Relaxed point defects in ZnGaON (Pca21)

Each is one defect in a periodic cell, named by the atoms that it adds and removes. Nearby atoms may have rearranged, and its site needn't be the most stable one. Unless it was free, the lattice is the bulk crystal's, which may come from another functional.

N in place of one O atom (Ga40N41O39Zn40, charge -1), relaxed in r2SCAN+rVV10:
160
Lattice="0 12.7851 0 5.5465 6.3925 -10.386 -11.0929 6.3925 -5.193" pbc="T T T"
N -2.25 15.222 -13.655
N -5.051 16.759 -13.656
N -2.269 21.611 -13.66
N -5.048 23.107 -13.657
O -2.355 18.334 -13.553
O -2.327 11.93 -13.549
N -5.127 13.609 -13.541
O -5.137 20.014 -13.548
Ga -3.258 10.348 -12.986
Zn -0.427 11.937 -12.98
Zn -5.945 11.971 -12.999
Zn -3.278 13.639 -13.002
Ga -6 15.177 -12.991
Ga -0.476 15.239 -12.98
Ga -3.265 16.717 -12.988
Zn -5.991 18.317 -12.973
Zn -0.437 18.327 -12.983
Zn -3.215 20.027 -12.981
Ga -6.032 21.621 -12.976
Ga -0.482 21.63 -12.982
N -0.495 8.828 -11.066
N -3.272 10.346 -11.066
N 2.278 10.347 -11.067
N -0.49 15.226 -11.063
N -3.271 16.742 -11.066
N 2.281 16.747 -11.062
N -6.048 21.608 -11.061
O -0.401 11.941 -10.955
O 2.367 13.628 -10.955
N -6.059 15.245 -11.048
O -0.404 18.339 -10.957
O -3.177 20.019 -10.955
O 2.366 20.022 -10.957
O -5.965 11.921 -10.925
O -3.158 13.63 -10.93
O -5.955 18.345 -10.949
Ga -2.284 8.843 -10.388
Ga 3.274 8.841 -10.373
Ga -5.062 10.333 -10.384
Ga 0.493 10.335 -10.383
Zn -7.874 11.933 -10.388
Zn -2.331 11.933 -10.39
Zn 3.22 11.929 -10.38
Zn -5.103 13.638 -10.441
Zn 0.442 13.639 -10.381
Ga -7.835 15.242 -10.38
Ga -2.283 15.234 -10.388
Ga 3.263 15.236 -10.381
Ga -5.062 16.731 -10.384
Ga 0.494 16.732 -10.384
Zn -7.875 18.327 -10.387
Zn -2.328 18.32 -10.385
Zn 3.236 18.332 -10.369
Zn -5.098 20.033 -10.381
Zn 0.449 20.033 -10.375
Ga -7.834 21.628 -10.382
N -7.818 8.828 -8.47
N -2.267 8.828 -8.471
N 3.266 8.85 -8.463
N -5.043 10.342 -8.465
N 0.496 10.352 -8.469
N -7.824 15.224 -8.461
N -2.273 15.227 -8.468
N 3.272 15.217 -8.467
N 0.499 16.738 -8.469
N -5.046 16.751 -8.464
O 3.164 5.531 -8.358
O 0.419 7.238 -8.355
O -7.913 11.939 -8.357
O -2.364 11.938 -8.36
O 3.178 11.948 -8.359
O -5.139 13.633 -8.379
O 0.408 13.628 -8.359
O -7.911 18.335 -8.366
O -2.354 18.337 -8.359
O -5.13 20.021 -8.356
Zn -3.207 7.246 -7.787
Zn 2.365 7.245 -7.788
Ga -6.033 8.841 -7.784
Ga -0.479 8.841 -7.787
Ga -8.805 10.331 -7.781
Ga -3.257 10.333 -7.789
Ga 2.288 10.336 -7.786
Zn -5.985 11.937 -7.805
Zn -0.444 11.932 -7.792
Zn -8.755 13.636 -7.779
Zn -3.223 13.638 -7.809
Zn 2.332 13.638 -7.786
Ga -6.03 15.235 -7.797
Ga -0.488 15.236 -7.791
Ga -8.805 16.733 -7.781
Ga -3.258 16.732 -7.789
Ga 2.288 16.726 -7.786
Zn -5.995 18.33 -7.779
Zn -0.428 18.327 -7.787
Zn -8.77 20.031 -7.787
N 2.27 3.954 -5.871
N -6.043 8.83 -5.87
N -0.497 8.828 -5.872
N -8.819 10.345 -5.868
N -3.27 10.346 -5.874
N 2.267 10.357 -5.871
N -6.046 15.223 -5.875
N -0.501 15.222 -5.878
N -8.82 16.746 -5.867
N -3.27 16.743 -5.873
O -0.408 5.55 -5.763
O -8.715 7.239 -5.793
O -3.177 7.235 -5.762
O 2.363 7.239 -5.758
O -5.952 11.943 -5.773
O -0.414 11.942 -5.767
O -8.728 13.628 -5.758
O -3.184 13.629 -5.777
O 2.361 13.63 -5.765
O -5.953 18.337 -5.76
Ga 0.487 3.941 -5.19
Zn -2.329 5.538 -5.185
Zn -5.103 7.248 -5.187
Zn 0.447 7.247 -5.187
Ga -7.837 8.83 -5.182
Ga -2.282 8.843 -5.19
Ga -10.61 10.323 -5.179
Ga -5.059 10.337 -5.193
Ga 0.486 10.337 -5.189
Zn -7.876 11.927 -5.19
Zn -2.336 11.934 -5.193
Zn -10.651 13.636 -5.182
Zn -5.105 13.64 -5.193
Zn 0.44 13.639 -5.199
Ga -7.835 15.239 -5.189
Ga -2.286 15.233 -5.197
Ga -10.613 16.739 -5.183
Ga -5.059 16.73 -5.193
Zn -7.888 18.341 -5.177
Zn -10.659 7.245 -5.094
N -5.036 3.954 -3.278
N 0.504 3.953 -3.279
N -2.264 8.832 -3.275
N 0.502 10.348 -3.277
N -5.034 10.355 -3.277
N -2.27 15.219 -3.284
O -2.353 5.548 -3.165
O -5.115 7.24 -3.165
O 0.415 7.234 -3.164
O -2.362 11.943 -3.175
O -5.128 13.631 -3.17
O 0.408 13.627 -3.187
Ga -0.483 2.445 -2.595
Ga -3.251 3.939 -2.593
Zn -0.429 5.534 -2.586
Zn -3.197 7.247 -2.59
Ga -0.478 8.842 -2.589
Ga -3.251 10.339 -2.59
Zn -0.439 11.934 -2.595
Zn -3.204 13.639 -2.589
N -0.498 2.434 -0.696
N -0.496 8.826 -0.677
O -0.407 5.549 -0.571
O -0.414 11.93 -0.603
